Relaxed structures from a DFT study of Al at the coincidence interface of Mo(110) with TiN(001)

They can include metastable forms and reference structures, such as a clean host or a free molecule. Learned potentials proposed many of the starting structures, and made any amorphous part.

A periodic cell (AlMo69N40Ti40), relaxed in r2SCAN with the first 32 atoms held:
150
Lattice="8.1857 0 0 1.819 10.29 0 0 0 22.2019" pbc="T T T"
N 4.09 0.006 18.455
N 6.087 2.063 18.514
N 3.911 8.24 18.514
N 8.182 0.006 18.633
Ti 6.169 0.065 18.627
Ti 4.034 2.012 18.583
Ti 6.021 4.099 18.626
Ti 3.978 6.204 18.626
Ti 5.964 8.291 18.583
Ti 3.829 10.238 18.627
N 2.019 2.012 18.674
Ti 8.172 2.114 18.725
N 4.009 4.093 18.707
N 8.087 4.115 18.713
Ti 1.993 4.153 18.685
N 1.911 6.188 18.713
N 5.989 6.21 18.707
Ti 8.005 6.15 18.685
Ti 1.826 8.189 18.725
N 7.979 8.291 18.674
Mo 4.085 3.926 20.912
Mo 5.914 6.377 20.912
Mo 2.296 1.406 21.02
Mo 7.702 8.897 21.02
Mo 7.676 1.219 21.227
Mo 5.025 1.287 21.184
Mo 6.89 3.856 21.203
Mo 3.109 6.447 21.203
Mo 4.973 9.016 21.184
Mo 2.322 9.084 21.227
Mo 1.296 3.853 21.275
Mo 8.702 6.45 21.275
Mo 4.093 0.01 1.07
Mo 3.179 2.609 1.117
Mo 5.881 2.585 1.103
Mo 5.002 5.155 1.098
Mo 4.119 7.727 1.103
Mo 6.822 7.702 1.117
Mo 1.372 0.05 1.164
Mo 0.46 2.559 1.178
Mo 2.306 5.151 1.155
Mo 7.697 5.162 1.155
Mo 9.542 7.753 1.178
Mo 8.632 10.26 1.163
Mo 2.294 1.296 3.358
Mo 5 1.304 3.362
Mo 7.722 1.303 3.372
Mo 1.363 3.871 3.371
Mo 4.101 3.871 3.36
Mo 6.811 3.876 3.364
Mo 3.195 6.443 3.364
Mo 5.903 6.451 3.363
Mo 8.642 6.45 3.369
Mo 2.288 9.019 3.376
Mo 5.008 9.017 3.367
Mo 7.714 9.023 3.364
Mo 1.372 0.025 5.596
Mo 4.093 0.013 5.593
Mo 6.815 0.013 5.598
Mo 0.464 2.583 5.573
Mo 3.194 2.599 5.603
Mo 5.909 2.588 5.58
Mo 2.284 5.169 5.579
Mo 5.007 5.173 5.609
Mo 7.723 5.163 5.58
Mo 4.11 7.748 5.596
Mo 6.825 7.725 5.606
Mo 9.545 7.735 5.579
Mo 2.299 1.31 7.797
Mo 7.741 1.286 7.814
Mo 1.346 3.848 7.795
Mo 4.093 3.902 7.836
Mo 6.894 3.898 7.773
Mo 3.118 6.436 7.776
Mo 8.668 6.477 7.801
Mo 2.278 9.048 7.803
Mo 4.974 9.017 7.847
Mo 7.732 9.004 7.798
Mo 5.043 1.369 7.853
Mo 5.903 6.425 7.859
Mo 6.395 0.154 9.933
Mo 3.743 2.025 10.046
Mo 8.356 2.433 9.997
Mo 1.697 7.866 10.002
Mo 3.522 10.231 9.974
Mo 5.731 4.031 10.081
Mo 2.22 4.486 10.094
Mo 7.833 5.781 10.088
Mo 4.207 6.203 10.113
Al 6.222 8.156 10.056
Ti 4.09 0.003 12.051
N 6.142 0.001 12.147
Ti 8.166 0 12.106
Ti 1.989 2.083 12.134
Ti 6.085 2.053 12.12
Ti 3.914 8.235 12.146
Ti 7.992 8.217 12.14
N 3.837 10.285 12.146
N 4.024 2.043 12.207
N 8.139 2.072 12.191
Ti 3.994 4.117 12.216
Ti 8.09 4.108 12.203
Ti 1.892 6.184 12.203
Ti 6.01 6.169 12.208
N 1.849 8.222 12.182
N 5.963 8.246 12.163
N 1.957 4.137 12.271
N 6.032 4.094 12.255
N 3.957 6.189 12.262
N 8.042 6.154 12.254
N 4.088 0.002 14.234
Ti 6.134 0.005 14.26
N 8.181 0.001 14.281
Ti 4.037 2.043 14.3
N 1.992 2.058 14.315
N 6.088 2.054 14.28
Ti 8.139 2.06 14.305
Ti 6.036 4.105 14.346
Ti 3.959 6.189 14.337
Ti 8.037 6.175 14.345
Ti 1.855 8.235 14.29
N 3.902 8.239 14.284
Ti 5.955 8.245 14.308
N 8.002 8.235 14.31
Ti 3.858 10.287 14.251
Ti 1.956 4.123 14.36
N 3.995 4.117 14.359
N 8.088 4.119 14.353
N 1.905 6.177 14.355
N 5.997 6.176 14.354
N 2.038 0.006 16.439
Ti 4.087 0.004 16.439
N 6.139 0.004 16.438
Ti 8.182 0.004 16.485
Ti 6.1 2.049 16.456
Ti 1.986 2.053 16.507
N 4.042 2.059 16.45
N 8.139 2.056 16.485
N 1.948 4.117 16.53
Ti 3.991 4.113 16.533
N 6.047 4.12 16.498
Ti 8.098 4.108 16.508
Ti 1.897 6.19 16.512
N 3.95 6.179 16.494
Ti 6.005 6.186 16.532
N 8.047 6.182 16.524
N 1.856 8.242 16.482
Ti 3.896 8.248 16.453
N 5.955 8.24 16.454
Ti 8.01 8.248 16.506

A periodic cell (AlMo69N40Ti40), relaxed in r2SCAN with the first 32 atoms held:
150
Lattice="8.1857 0 0 1.819 10.29 0 0 0 22.2019" pbc="T T T"
N 4.09 0.006 18.455
N 6.087 2.063 18.514
N 3.911 8.24 18.514
N 8.182 0.006 18.633
Ti 6.169 0.065 18.627
Ti 4.034 2.012 18.583
Ti 6.021 4.099 18.626
Ti 3.978 6.204 18.626
Ti 5.964 8.291 18.583
Ti 3.829 10.238 18.627
N 2.019 2.012 18.674
Ti 8.172 2.114 18.725
N 4.009 4.093 18.707
N 8.087 4.115 18.713
Ti 1.993 4.153 18.685
N 1.911 6.188 18.713
N 5.989 6.21 18.707
Ti 8.005 6.15 18.685
Ti 1.826 8.189 18.725
N 7.979 8.291 18.674
Mo 4.085 3.926 20.912
Mo 5.914 6.377 20.912
Mo 2.296 1.406 21.02
Mo 7.702 8.897 21.02
Mo 7.676 1.219 21.227
Mo 5.025 1.287 21.184
Mo 6.89 3.856 21.203
Mo 3.109 6.447 21.203
Mo 4.973 9.016 21.184
Mo 2.322 9.084 21.227
Mo 1.296 3.853 21.275
Mo 8.702 6.45 21.275
Mo 4.092 0.004 1.071
Mo 3.178 2.603 1.116
Mo 5.881 2.579 1.102
Mo 5.001 5.149 1.1
Mo 4.12 7.72 1.099
Mo 6.823 7.696 1.117
Mo 1.371 0.044 1.165
Mo 0.459 2.552 1.176
Mo 2.304 5.144 1.157
Mo 7.697 5.157 1.155
Mo 9.542 7.748 1.175
Mo 8.629 10.255 1.159
Mo 2.293 1.287 3.358
Mo 4.997 1.291 3.36
Mo 7.718 1.291 3.377
Mo 1.364 3.857 3.369
Mo 4.104 3.862 3.363
Mo 6.813 3.865 3.368
Mo 3.189 6.436 3.366
Mo 5.904 6.438 3.362
Mo 8.639 6.438 3.373
Mo 2.286 9.007 3.369
Mo 5.008 9.004 3.361
Mo 7.716 9.011 3.364
Mo 4.097 0.002 5.578
Mo 0.467 2.564 5.576
Mo 3.191 2.58 5.604
Mo 5.911 2.578 5.591
Mo 2.281 5.145 5.572
Mo 7.729 5.143 5.582
Mo 5.005 5.15 5.608
Mo 4.1 7.719 5.584
Mo 6.808 7.715 5.603
Mo 9.535 7.72 5.59
Mo 3.187 10.285 5.597
Mo 8.636 10.287 5.596
Mo 2.303 1.282 7.797
Mo 7.74 1.258 7.807
Mo 1.344 3.812 7.796
Mo 4.085 3.894 7.829
Mo 6.886 3.862 7.791
Mo 3.099 6.409 7.771
Mo 8.666 6.464 7.78
Mo 2.274 9.032 7.822
Mo 7.71 9.004 7.795
Mo 5.039 1.332 7.852
Mo 5.915 6.395 7.853
Mo 4.969 8.959 7.854
Mo 6.394 0.15 9.956
Mo 3.746 2.063 10.025
Mo 8.365 2.438 9.995
Mo 1.627 7.864 9.992
Mo 6.265 8.218 10.024
Mo 3.596 10.149 9.959
Mo 5.693 3.999 10.08
Mo 2.152 4.561 10.079
Al 7.787 5.781 10.08
Mo 4.242 6.295 10.072
Ti 4.093 0.009 12.026
Ti 8.18 0.01 12.089
Ti 1.993 2.093 12.118
Ti 6.094 2.066 12.116
Ti 3.912 8.246 12.115
Ti 8.003 8.225 12.15
N 2.03 0.009 12.161
N 6.148 0.017 12.164
N 4.026 2.056 12.203
N 8.147 2.088 12.185
Ti 3.989 4.146 12.2
Ti 8.085 4.14 12.206
Ti 1.891 6.197 12.202
Ti 6.021 6.156 12.207
N 1.853 8.235 12.186
N 5.97 8.252 12.197
N 1.958 4.149 12.256
N 6.026 4.1 12.253
N 3.968 6.207 12.251
N 8.035 6.169 12.293
N 4.088 0.008 14.236
Ti 2.038 0.003 14.264
Ti 6.138 0.015 14.273
N 8.181 0.009 14.275
N 1.992 2.067 14.309
Ti 4.035 2.051 14.292
N 6.09 2.064 14.278
Ti 8.142 2.065 14.298
N 3.995 4.124 14.348
Ti 6.035 4.112 14.336
Ti 3.955 6.197 14.343
Ti 1.855 8.244 14.3
N 3.907 8.245 14.279
N 8.001 8.243 14.318
Ti 5.957 8.252 14.286
Ti 1.954 4.131 14.351
N 8.088 4.119 14.352
N 1.905 6.185 14.358
N 5.996 6.183 14.358
Ti 8.038 6.181 14.386
N 2.039 0.009 16.44
Ti 4.087 0.009 16.441
N 6.138 0.009 16.441
N 4.042 2.062 16.448
N 5.954 8.244 16.447
Ti 8.182 0.008 16.483
Ti 1.988 2.055 16.509
Ti 6.098 2.054 16.457
N 8.14 2.059 16.482
N 1.948 4.119 16.524
Ti 3.991 4.117 16.53
N 6.046 4.124 16.493
Ti 8.098 4.11 16.508
Ti 1.898 6.193 16.511
N 3.949 6.182 16.498
Ti 6.002 6.189 16.534
N 8.047 6.184 16.543
N 1.857 8.245 16.484
Ti 3.896 8.252 16.456
Ti 8.01 8.251 16.503

A periodic cell (AlMo69N40Ti40), relaxed in r2SCAN with the first 32 atoms held:
150
Lattice="8.1857 0 0 1.819 10.29 0 0 0 22.2019" pbc="T T T"
N 4.09 0.006 18.455
N 6.087 2.063 18.514
N 3.911 8.24 18.514
N 8.182 0.006 18.633
Ti 6.169 0.065 18.627
Ti 4.034 2.012 18.583
Ti 6.021 4.099 18.626
Ti 3.978 6.204 18.626
Ti 5.964 8.291 18.583
Ti 3.829 10.238 18.627
N 2.019 2.012 18.674
Ti 8.172 2.114 18.725
N 4.009 4.093 18.707
N 8.087 4.115 18.713
Ti 1.993 4.153 18.685
N 1.911 6.188 18.713
N 5.989 6.21 18.707
Ti 8.005 6.15 18.685
Ti 1.826 8.189 18.725
N 7.979 8.291 18.674
Mo 4.085 3.926 20.912
Mo 5.914 6.377 20.912
Mo 2.296 1.406 21.02
Mo 7.702 8.897 21.02
Mo 7.676 1.219 21.227
Mo 5.025 1.287 21.184
Mo 6.89 3.856 21.203
Mo 3.109 6.447 21.203
Mo 4.973 9.016 21.184
Mo 2.322 9.084 21.227
Mo 1.296 3.853 21.275
Mo 8.702 6.45 21.275
Mo 3.181 2.594 1.117
Mo 5.884 2.571 1.104
Mo 5.003 5.14 1.101
Mo 4.12 7.714 1.1
Mo 6.823 7.688 1.115
Mo 5.911 10.288 1.072
Mo 1.371 0.037 1.165
Mo 0.461 2.543 1.177
Mo 2.306 5.134 1.156
Mo 7.7 5.148 1.155
Mo 9.543 7.739 1.175
Mo 8.631 10.246 1.163
Mo 2.294 1.272 3.362
Mo 5 1.278 3.366
Mo 7.721 1.277 3.381
Mo 1.372 3.844 3.37
Mo 4.106 3.843 3.364
Mo 6.82 3.845 3.367
Mo 3.195 6.418 3.361
Mo 5.906 6.417 3.356
Mo 8.642 6.422 3.368
Mo 2.288 8.992 3.374
Mo 5.015 8.989 3.36
Mo 7.717 9 3.361
Mo 0.469 2.541 5.585
Mo 5.906 2.543 5.603
Mo 3.202 2.555 5.617
Mo 2.281 5.124 5.577
Mo 5.011 5.127 5.601
Mo 7.73 5.12 5.581
Mo 1.362 7.697 5.571
Mo 4.106 7.698 5.58
Mo 6.824 7.694 5.596
Mo 3.201 10.266 5.587
Mo 5.92 10.279 5.59
Mo 8.638 10.264 5.596
Mo 7.762 1.228 7.791
Mo 2.304 1.258 7.796
Mo 1.361 3.803 7.814
Mo 6.899 3.847 7.792
Mo 4.105 3.871 7.833
Mo 3.124 6.399 7.77
Mo 5.92 6.371 7.832
Mo 8.674 6.439 7.801
Mo 4.977 8.923 7.84
Mo 2.289 8.997 7.796
Mo 7.722 8.963 7.774
Mo 5.024 1.319 7.913
Al 6.443 0.036 10.002
Mo 3.641 2.128 10.033
Mo 8.348 2.439 9.972
Mo 1.636 7.868 10.004
Mo 6.24 8.269 10.047
Mo 3.621 10.154 9.964
Mo 5.734 4.07 10.091
Mo 2.155 4.568 10.077
Mo 7.76 5.85 10.101
Mo 4.286 6.316 10.066
Ti 4.077 0.02 12.076
N 6.14 0.034 12.115
Ti 8.169 0.02 12.145
Ti 1.969 2.096 12.135
Ti 6.082 2.075 12.12
Ti 7.996 8.232 12.139
Ti 3.896 8.257 12.132
N 2.014 0.016 12.162
N 4.008 2.068 12.17
N 8.131 2.09 12.166
Ti 8.086 4.131 12.192
Ti 3.975 4.159 12.207
Ti 1.887 6.201 12.201
Ti 5.992 6.187 12.209
N 1.846 8.235 12.188
N 5.958 8.262 12.209
N 6.022 4.114 12.25
N 1.942 4.158 12.26
N 3.952 6.219 12.253
N 8.025 6.177 12.275
N 4.081 0.018 14.241
Ti 2.034 0.012 14.272
Ti 6.132 0.022 14.296
N 8.178 0.018 14.286
N 1.988 2.073 14.312
Ti 4.036 2.062 14.268
N 6.085 2.073 14.271
Ti 8.129 2.077 14.279
Ti 6.029 4.118 14.341
N 8.082 4.132 14.35
Ti 3.951 6.204 14.349
N 7.994 8.25 14.315
Ti 1.848 8.25 14.291
N 3.9 8.253 14.287
Ti 5.953 8.265 14.289
Ti 1.951 4.138 14.362
N 3.989 4.131 14.353
N 1.899 6.191 14.354
N 5.992 6.191 14.358
Ti 8.031 6.186 14.364
N 2.037 0.013 16.444
Ti 4.087 0.013 16.436
N 4.038 2.068 16.445
N 5.953 8.247 16.448
N 6.137 0.012 16.451
Ti 8.18 0.013 16.476
Ti 1.985 2.061 16.51
Ti 6.097 2.059 16.454
N 8.137 2.065 16.477
N 1.945 4.124 16.528
Ti 3.989 4.121 16.526
N 6.044 4.129 16.495
Ti 8.095 4.114 16.507
Ti 1.895 6.195 16.512
N 3.946 6.185 16.498
Ti 6.002 6.192 16.535
N 8.045 6.188 16.532
N 1.854 8.249 16.48
Ti 3.893 8.254 16.459
Ti 8.008 8.255 16.509

A periodic cell (AlMo69N40Ti40), relaxed in r2SCAN with the first 32 atoms held:
150
Lattice="8.1857 0 0 1.819 10.29 0 0 0 22.2019" pbc="T T T"
N 4.09 0.006 18.455
N 6.087 2.063 18.514
N 3.911 8.24 18.514
N 8.182 0.006 18.633
Ti 6.169 0.065 18.627
Ti 4.034 2.012 18.583
Ti 6.021 4.099 18.626
Ti 3.978 6.204 18.626
Ti 5.964 8.291 18.583
Ti 3.829 10.238 18.627
N 2.019 2.012 18.674
Ti 8.172 2.114 18.725
N 4.009 4.093 18.707
N 8.087 4.115 18.713
Ti 1.993 4.153 18.685
N 1.911 6.188 18.713
N 5.989 6.21 18.707
Ti 8.005 6.15 18.685
Ti 1.826 8.189 18.725
N 7.979 8.291 18.674
Mo 4.085 3.926 20.912
Mo 5.914 6.377 20.912
Mo 2.296 1.406 21.02
Mo 7.702 8.897 21.02
Mo 7.676 1.219 21.227
Mo 5.025 1.287 21.184
Mo 6.89 3.856 21.203
Mo 3.109 6.447 21.203
Mo 4.973 9.016 21.184
Mo 2.322 9.084 21.227
Mo 1.296 3.853 21.275
Mo 8.702 6.45 21.275
Mo 3.183 2.594 1.118
Mo 5.882 2.568 1.105
Mo 5.007 5.138 1.101
Mo 4.121 7.71 1.103
Mo 6.825 7.688 1.117
Mo 5.911 10.285 1.07
Mo 1.376 0.036 1.164
Mo 0.462 2.542 1.179
Mo 2.309 5.133 1.154
Mo 7.701 5.146 1.157
Mo 9.546 7.738 1.176
Mo 8.633 10.244 1.166
Mo 2.297 1.263 3.363
Mo 5.006 1.272 3.366
Mo 7.726 1.271 3.38
Mo 1.375 3.833 3.37
Mo 4.101 3.845 3.375
Mo 6.818 3.84 3.364
Mo 3.201 6.41 3.36
Mo 5.907 6.417 3.357
Mo 8.646 6.418 3.36
Mo 2.293 8.991 3.368
Mo 5.021 8.979 3.374
Mo 7.717 8.995 3.357
Mo 7.721 5.097 5.54
Mo 1.381 7.719 5.538
Mo 0.473 2.529 5.583
Mo 3.209 2.545 5.608
Mo 5.912 2.54 5.591
Mo 2.269 5.133 5.606
Mo 5.009 5.116 5.598
Mo 4.114 7.69 5.58
Mo 6.848 7.67 5.638
Mo 3.2 10.263 5.6
Mo 5.923 10.263 5.588
Mo 8.637 10.26 5.61
Al 8.699 6.393 7.689
Mo 2.294 1.236 7.804
Mo 7.741 1.22 7.812
Mo 1.381 3.755 7.807
Mo 4.114 3.861 7.845
Mo 6.933 3.871 7.796
Mo 3.157 6.37 7.78
Mo 5.92 6.363 7.841
Mo 4.97 8.911 7.847
Mo 2.257 8.951 7.814
Mo 7.706 8.956 7.834
Mo 5.047 1.299 7.864
Mo 6.39 0.149 9.975
Mo 3.735 2.055 10.024
Mo 8.348 2.433 9.992
Mo 1.589 7.815 10.027
Mo 3.594 10.138 9.96
Mo 5.735 4.08 10.077
Mo 2.192 4.542 10.062
Mo 7.764 6.041 10.105
Mo 4.27 6.327 10.073
Mo 6.2 8.323 10.071
Ti 4.073 0.039 12.074
Ti 8.169 0.024 12.099
Ti 1.982 2.102 12.114
Ti 6.08 2.082 12.114
Ti 3.891 8.266 12.139
N 2.015 0.025 12.17
N 6.137 0.037 12.172
N 4.016 2.078 12.2
N 8.136 2.096 12.184
N 6.023 4.123 12.242
Ti 8.086 4.142 12.162
Ti 3.979 4.155 12.179
Ti 1.895 6.202 12.189
Ti 5.988 6.199 12.207
N 8.019 6.182 12.247
N 1.839 8.246 12.189
N 5.952 8.283 12.227
Ti 7.986 8.256 12.161
N 1.944 4.162 12.252
N 3.95 6.222 12.253
Ti 2.026 0.02 14.28
N 4.079 0.025 14.251
Ti 6.134 0.031 14.28
N 8.173 0.023 14.281
N 1.986 2.08 14.307
Ti 4.029 2.07 14.296
N 6.083 2.078 14.275
Ti 8.134 2.083 14.289
N 3.988 4.137 14.346
Ti 6.03 4.124 14.332
N 8.082 4.136 14.339
N 1.897 6.197 14.349
Ti 3.948 6.204 14.343
Ti 8.029 6.186 14.342
Ti 1.848 8.255 14.31
N 3.897 8.257 14.288
Ti 5.948 8.269 14.305
N 7.992 8.254 14.317
Ti 1.949 4.14 14.352
N 5.991 6.196 14.356
N 2.035 0.016 16.446
Ti 4.085 0.016 16.44
N 6.135 0.014 16.444
N 4.038 2.07 16.449
Ti 8.178 0.015 16.484
Ti 1.983 2.065 16.507
Ti 6.097 2.063 16.456
N 8.136 2.068 16.479
N 1.944 4.127 16.523
Ti 3.988 4.124 16.532
N 6.044 4.13 16.492
Ti 8.094 4.118 16.51
Ti 1.894 6.197 16.509
N 3.946 6.188 16.495
Ti 6.002 6.192 16.532
N 8.044 6.19 16.522
N 5.95 8.249 16.453
N 1.853 8.251 16.485
Ti 3.891 8.256 16.456
Ti 8.007 8.256 16.503

A slab (AlMo69N40Ti40), relaxed in r2SCAN with the first 32 atoms held:
150
Lattice="8.1857 0 0 1.819 10.29 0 0 0 33.25" pbc="T T F"
N 4.089 0.005 12.863
N 6.086 2.062 12.922
N 3.911 8.238 12.922
N 8.182 0.005 13.041
Ti 6.168 0.064 13.035
Ti 4.034 2.011 12.991
Ti 6.02 4.098 13.034
Ti 3.977 6.202 13.034
Ti 5.963 8.289 12.991
Ti 3.829 10.236 13.035
N 2.019 2.01 13.082
Ti 8.172 2.113 13.133
N 4.009 4.092 13.115
N 8.086 4.113 13.121
Ti 1.993 4.152 13.093
Ti 8.005 6.148 13.093
N 1.911 6.187 13.121
N 5.988 6.208 13.115
Ti 1.825 8.187 13.133
N 7.979 8.29 13.082
Mo 4.084 3.924 15.32
Mo 5.913 6.376 15.32
Mo 2.296 1.404 15.428
Mo 7.701 8.896 15.428
Mo 7.676 1.217 15.636
Mo 5.024 1.285 15.592
Mo 6.889 3.854 15.612
Mo 3.108 6.446 15.612
Mo 4.973 9.015 15.592
Mo 2.321 9.083 15.636
Mo 1.295 3.851 15.683
Mo 8.702 6.449 15.683
N 2.042 0.005 6.498
N 6.136 0.005 6.498
N 4.043 2.067 6.505
N 8.138 2.067 6.509
N 1.952 4.123 6.532
N 6.045 4.124 6.524
N 3.952 6.176 6.524
N 8.045 6.177 6.532
N 1.859 8.233 6.509
N 5.954 8.233 6.505
Ti 4.089 0.005 6.669
Ti 8.182 0.005 6.69
Ti 1.997 2.068 6.703
Ti 6.091 2.069 6.685
Ti 3.998 4.125 6.713
Ti 8.091 4.125 6.714
Ti 1.906 6.175 6.714
Ti 5.999 6.176 6.712
Ti 3.906 8.231 6.685
Ti 8 8.232 6.703
Ti 2.038 0.005 8.713
N 4.089 0.005 8.677
Ti 6.14 0.005 8.713
N 8.182 0.005 8.716
N 1.997 2.065 8.735
Ti 4.042 2.066 8.722
N 6.092 2.065 8.701
Ti 8.14 2.064 8.722
Ti 1.952 4.121 8.746
Ti 6.044 4.125 8.739
N 8.092 4.122 8.747
N 1.906 6.178 8.747
Ti 3.953 6.175 8.739
Ti 8.045 6.179 8.746
Ti 1.857 8.236 8.722
N 3.905 8.235 8.701
Ti 5.955 8.235 8.722
N 8.001 8.235 8.735
N 3.998 4.122 8.751
N 5.999 6.178 8.752
Ti 4.089 0.005 10.83
Ti 6.102 2.06 10.843
Ti 3.895 8.24 10.843
N 2.038 0.005 10.871
N 6.14 0.005 10.871
Ti 8.182 0.005 10.862
Ti 1.989 2.057 10.879
N 4.042 2.064 10.872
N 8.141 2.062 10.904
N 1.951 4.12 10.932
Ti 3.994 4.117 10.908
N 6.047 4.125 10.903
Ti 8.098 4.114 10.885
Ti 1.899 6.187 10.885
N 3.951 6.176 10.903
Ti 6.003 6.183 10.909
N 8.047 6.18 10.932
N 1.856 8.238 10.905
N 5.956 8.236 10.872
Ti 8.008 8.243 10.878
Mo 4.089 -0.001 17.674
Mo 3.18 2.597 17.727
Mo 5.88 2.576 17.709
Mo 4.998 5.145 17.71
Mo 4.115 7.713 17.713
Mo 6.821 7.692 17.733
Mo 1.369 0.04 17.775
Mo 0.46 2.547 17.792
Mo 2.299 5.138 17.768
Mo 7.694 5.153 17.768
Mo 9.54 7.742 17.788
Mo 8.632 10.249 17.774
Mo 2.292 1.271 19.971
Mo 5.001 1.283 19.971
Mo 7.715 1.288 19.98
Mo 1.362 3.849 19.974
Mo 4.094 3.85 19.966
Mo 6.816 3.862 19.967
Mo 3.185 6.425 19.976
Mo 5.896 6.433 19.971
Mo 8.646 6.424 19.984
Mo 2.285 8.999 19.986
Mo 5.002 9 19.979
Mo 7.709 9.002 19.976
Mo 5.894 2.55 22.205
Mo 0.458 2.566 22.192
Mo 3.18 2.56 22.204
Mo 5.007 5.135 22.196
Mo 7.725 5.131 22.189
Mo 2.282 5.154 22.216
Mo 1.365 7.715 22.207
Mo 4.1 7.732 22.219
Mo 6.833 7.703 22.186
Mo 3.174 10.287 22.212
Mo 5.894 10.272 22.232
Mo 8.643 10.279 22.206
Mo 7.717 1.286 24.424
Mo 1.377 3.836 24.431
Mo 4.1 3.846 24.437
Mo 6.834 3.847 24.435
Mo 3.175 6.425 24.441
Mo 5.869 6.424 24.387
Mo 5.044 8.974 24.444
Mo 7.727 9.03 24.399
Mo 2.28 1.258 24.463
Mo 4.992 1.298 24.461
Mo 8.618 6.449 24.466
Mo 2.306 8.969 24.455
Mo 3.194 2.618 26.532
Mo 5.923 2.652 26.52
Mo 2.3 5.082 26.518
Mo 7.764 5.124 26.523
Mo 5.039 5.152 26.511
Mo 1.371 7.673 26.497
Al 6.839 7.688 26.549
Mo 8.715 10.238 26.536
Mo 1.142 0.081 26.576
Mo 0.476 2.524 26.585

A slab (AlMo69N40Ti40), relaxed in r2SCAN with the first 32 atoms held:
150
Lattice="8.1857 0 0 1.819 10.29 0 0 0 33.25" pbc="T T F"
N 4.089 0.005 12.863
N 6.086 2.062 12.922
N 3.911 8.238 12.922
N 8.182 0.005 13.041
Ti 6.168 0.064 13.035
Ti 4.034 2.011 12.991
Ti 6.02 4.098 13.034
Ti 3.977 6.202 13.034
Ti 5.963 8.289 12.991
Ti 3.829 10.236 13.035
N 2.019 2.01 13.082
Ti 8.172 2.113 13.133
N 4.009 4.092 13.115
N 8.086 4.113 13.121
Ti 1.993 4.152 13.093
Ti 8.005 6.148 13.093
N 1.911 6.187 13.121
N 5.988 6.208 13.115
Ti 1.825 8.187 13.133
N 7.979 8.29 13.082
Mo 4.084 3.924 15.32
Mo 5.913 6.376 15.32
Mo 2.296 1.404 15.428
Mo 7.701 8.896 15.428
Mo 7.676 1.217 15.636
Mo 5.024 1.285 15.592
Mo 6.889 3.854 15.612
Mo 3.108 6.446 15.612
Mo 4.973 9.015 15.592
Mo 2.321 9.083 15.636
Mo 1.295 3.851 15.683
Mo 8.702 6.449 15.683
N 2.042 0.005 6.499
N 6.136 0.005 6.499
N 4.043 2.067 6.505
N 8.138 2.067 6.509
N 1.952 4.123 6.532
N 6.045 4.124 6.524
N 3.952 6.176 6.524
N 8.045 6.177 6.532
N 1.859 8.233 6.509
N 5.954 8.233 6.505
Ti 4.089 0.005 6.67
Ti 8.182 0.005 6.69
Ti 1.997 2.068 6.703
Ti 6.091 2.07 6.686
Ti 3.998 4.125 6.713
Ti 8.091 4.125 6.714
Ti 1.906 6.175 6.714
Ti 5.999 6.176 6.713
Ti 3.906 8.231 6.686
Ti 8 8.232 6.703
Ti 2.038 0.005 8.714
N 4.089 0.005 8.677
Ti 6.14 0.006 8.714
N 8.182 0.005 8.716
N 1.997 2.065 8.735
Ti 4.042 2.066 8.722
N 6.092 2.065 8.701
Ti 8.14 2.064 8.722
Ti 1.952 4.121 8.747
Ti 6.044 4.125 8.74
N 8.092 4.122 8.747
N 1.906 6.178 8.747
Ti 3.953 6.175 8.739
Ti 8.045 6.179 8.747
Ti 1.857 8.236 8.722
N 3.905 8.235 8.701
Ti 5.955 8.234 8.723
N 8 8.235 8.735
N 3.998 4.122 8.752
N 6 6.178 8.752
Ti 4.089 0.005 10.83
Ti 6.102 2.06 10.843
Ti 3.895 8.24 10.843
N 2.038 0.005 10.872
N 6.14 0.005 10.872
Ti 8.182 0.005 10.861
Ti 1.989 2.057 10.879
N 4.042 2.064 10.872
N 8.141 2.062 10.905
N 1.95 4.12 10.932
Ti 3.994 4.117 10.909
N 6.046 4.125 10.904
Ti 8.098 4.114 10.885
Ti 1.9 6.187 10.885
N 3.951 6.176 10.903
Ti 6.003 6.183 10.908
N 8.047 6.18 10.932
N 1.856 8.238 10.904
N 5.956 8.236 10.872
Ti 8.008 8.243 10.879
Mo 4.088 0.004 17.678
Mo 3.177 2.598 17.725
Mo 5.878 2.58 17.713
Mo 4.999 5.15 17.714
Mo 4.117 7.72 17.71
Mo 6.819 7.702 17.726
Mo 1.367 0.042 17.78
Mo 0.458 2.552 17.789
Mo 2.303 5.143 17.77
Mo 7.692 5.155 17.765
Mo 9.537 7.748 17.789
Mo 8.629 10.257 17.779
Mo 2.292 1.284 19.972
Mo 4.996 1.296 19.98
Mo 7.707 1.287 19.991
Mo 1.358 3.859 19.97
Mo 4.1 3.855 19.978
Mo 6.817 3.864 19.976
Mo 3.18 6.433 19.973
Mo 5.892 6.436 19.969
Mo 8.636 6.445 19.976
Mo 2.289 9.007 19.981
Mo 5.006 9.002 19.981
Mo 7.701 9.015 19.977
Mo 1.358 -0.001 22.205
Mo 4.091 0.016 22.246
Mo 0.468 2.58 22.195
Mo 3.177 2.588 22.212
Mo 5.88 2.551 22.228
Mo 5 5.149 22.193
Mo 7.711 5.135 22.186
Mo 2.276 5.158 22.184
Mo 4.102 7.743 22.22
Mo 6.818 7.708 22.21
Mo 9.529 7.716 22.199
Mo 8.644 10.287 22.198
Mo 2.3 1.276 24.425
Mo 7.723 1.316 24.398
Mo 1.332 3.87 24.432
Mo 6.815 3.892 24.389
Mo 3.167 6.405 24.377
Mo 8.658 6.431 24.425
Mo 7.691 9.019 24.41
Mo 5.043 1.285 24.497
Mo 4.096 3.849 24.464
Mo 5.885 6.431 24.455
Mo 2.273 9.007 24.457
Mo 4.955 8.962 24.489
Mo 3.345 10.286 26.382
Mo 8.586 2.608 26.485
Mo 1.408 7.619 26.483
Mo 7.003 7.801 26.503
Mo 2.951 2.578 26.555
Mo 2.323 5.094 26.578
Mo 7.635 5.203 26.562
Al 8.762 10.252 26.574
Mo 5.38 4.068 26.788
Mo 4.605 6.314 26.769
